Relaxed surfaces of Mg3Hg2Se5 (Imm2)

Miller indices refer to the conventional cell with roughly a = 4.3 Å, b = 21.3 Å, c = 6.0 Å. A slab's termination, or an adsorbate's site, needn't be the most stable one. Unless it was free, the lattice is the bulk crystal's, which may come from another functional.

A (010) slab (2 Hg, 3 Mg and 5 Se atoms), relaxed in r2SCAN+rVV10 with the first 2 atoms held:
10
Lattice="4.2734 0 0 0 5.9629 0 0 0 22.8346" pbc="T T F"
Se 0 1.554 11.327
Mg 2.137 2.971 11.403
Se 0 1.299 6.999
Hg 2.137 2.543 7.735
Mg 0 0.017 9.217
Se 2.137 4.567 9.396
Se 2.137 4.414 13.52
Hg 0 0.105 13.619
Mg 2.137 2.57 15.238
Se 0 1.424 15.895

A (100) slab (10 Hg, 15 Mg and 25 Se atoms), relaxed in r2SCAN+rVV10:
50
Lattice="5.9629 0 0 0 21.2993 0 0 0 22.8668" pbc="T T F"
Se 1.424 2.117 6.876
Se 1.424 19.182 6.876
Se 1.602 10.65 7.02
Se 1.582 6.277 7.061
Se 1.582 15.022 7.061
Mg 0.282 0 7.577
Mg 0.273 4.223 7.607
Mg 0.273 17.077 7.607
Hg 0.395 8.479 7.705
Hg 0.395 12.82 7.705
Hg 2.746 2.13 9.14
Hg 2.746 19.169 9.14
Mg 2.895 10.65 9.232
Se 4.4 0 9.295
Se 4.402 4.269 9.325
Mg 2.885 6.34 9.25
Se 4.279 8.496 9.31
Se 4.279 12.803 9.31
Mg 2.885 14.96 9.25
Se 4.402 17.03 9.325
Mg 5.797 0 11.433
Se 1.328 2.102 11.433
Mg 5.849 4.234 11.433
Se 1.475 6.271 11.433
Hg 5.906 8.477 11.433
Se 1.507 10.65 11.433
Hg 5.906 12.822 11.433
Se 1.475 15.029 11.433
Mg 5.849 17.065 11.433
Se 1.328 19.198 11.433
Se 4.402 4.269 13.541
Se 4.402 17.03 13.541
Se 4.4 0 13.572
Mg 2.885 6.34 13.617
Se 4.279 8.496 13.557
Mg 2.895 10.65 13.634
Se 4.279 12.803 13.557
Mg 2.885 14.96 13.617
Hg 2.746 2.13 13.726
Hg 2.746 19.169 13.726
Hg 0.395 8.479 15.162
Hg 0.395 12.82 15.162
Mg 0.282 0 15.29
Mg 0.273 4.223 15.26
Mg 0.273 17.077 15.26
Se 1.582 6.277 15.806
Se 1.602 10.65 15.847
Se 1.582 15.022 15.806
Se 1.424 2.117 15.991
Se 1.424 19.182 15.991

A (010) slab (2 Hg, 3 Mg and 5 Se atoms), relaxed in r2SCAN+rVV10 with the first 2 atoms held:
10
Lattice="4.2734 0 0 0 5.9629 0 0 0 22.8677" pbc="T T F"
Hg 0 0.011 11.368
Se 2.137 4.381 11.403
Se 2.137 4.433 7.092
Mg 0 5.598 7.623
Se 0 1.596 9.21
Mg 2.137 3.018 9.195
Se 0 1.619 13.496
Mg 2.137 3.026 13.617
Hg 0 5.538 15.115
Se 2.137 4.293 15.837

A (152) slab (10 Hg, 15 Mg and 25 Se atoms), relaxed in r2SCAN+rVV10 with the first 10 atoms held:
50
Lattice="10.4213 0 0 3.5512 12.2793 0 0 0 22.958" pbc="T T F"
Se 7.718 0.063 11.406
Se 7.764 7.422 11.401
Hg 10.381 0.051 11.496
Mg 6.911 2.492 11.467
Se 11.31 4.832 11.47
Mg 3.452 4.927 11.455
Hg 10.428 7.35 11.457
Se 4.396 9.817 11.516
Mg 6.958 9.848 11.462
Se 4.347 2.527 11.557
Se 4.305 2.45 6.932
Se 4.361 9.798 6.941
Se 7.804 7.166 7.106
Se 11.337 12.092 7.119
Se 11.257 4.829 7.166
Hg 6.753 2.086 7.73
Mg 3.265 4.628 7.664
Mg 10.235 7.034 7.706
Hg 6.817 9.452 7.744
Mg 13.769 11.966 7.716
Hg 3.571 1.412 9.221
Hg 3.599 8.695 9.189
Se 0.869 1.297 9.315
Mg 10.425 3.711 9.288
Mg 6.948 6.143 9.282
Se 11.324 8.651 9.297
Mg 10.467 11.064 9.288
Se 7.857 3.748 9.448
Se 4.381 6.103 9.368
Se 7.904 11.115 9.439
Se 4.279 6.217 13.511
Se 7.793 11.116 13.525
Se 7.801 3.683 13.553
Mg 10.364 3.745 13.635
Mg 3.446 8.637 13.635
Se 11.305 8.689 13.593
Se 0.867 1.34 13.663
Mg 3.44 1.267 13.651
Hg 6.953 6.262 13.713
Hg 10.46 11.262 13.758
Hg 3.109 4.527 15.177
Mg 10.168 7.146 15.205
Hg 6.601 9.498 15.224
Mg 13.67 12.039 15.233
Mg 6.692 2.222 15.268
Se 4.258 2.319 15.831
Se 11.055 4.886 15.806
Se 4.118 9.769 15.821
Se 7.748 0.062 15.985
Se 7.777 7.314 15.97

A (031) slab (6 Hg, 9 Mg and 15 Se atoms), relaxed in r2SCAN+rVV10 with the first 10 atoms held:
30
Lattice="4.2734 0 0 2.1367 13.9074 0 0 0 27.3345" pbc="T T F"
Se 2.137 2.411 11.726
Hg 4.273 13.659 11.945
Se 4.273 5.826 12.752
Mg 4.273 3.264 12.86
Se 2.137 9.338 13.494
Mg 2.137 6.795 13.788
Se 4.273 12.992 14.525
Hg 4.273 10.336 14.736
Se 4.273 2.535 15.314
Mg 2.137 13.902 15.608
Se 4.271 12.678 6.949
Se 4.27 2.182 8.059
Mg 2.134 13.64 8.136
Hg 4.263 10.747 8.409
Se 2.136 5.561 8.716
Mg 2.134 2.989 9.06
Hg 4.273 5.909 10.014
Se 4.26 8.986 10.144
Se 2.137 12.632 10.687
Mg 2.122 10.1 11.046
Se 2.185 6.27 16.403
Hg 2.135 3.567 16.483
Se 4.064 9.715 17.412
Mg 4.324 7.143 17.538
Mg 1.901 10.953 17.8
Se 2.673 13.3 18.103
Hg 3.241 1.196 18.77
Se 1.56 2.956 19.145
Mg 2.255 5.367 19.537
Se 4.378 6.561 19.987
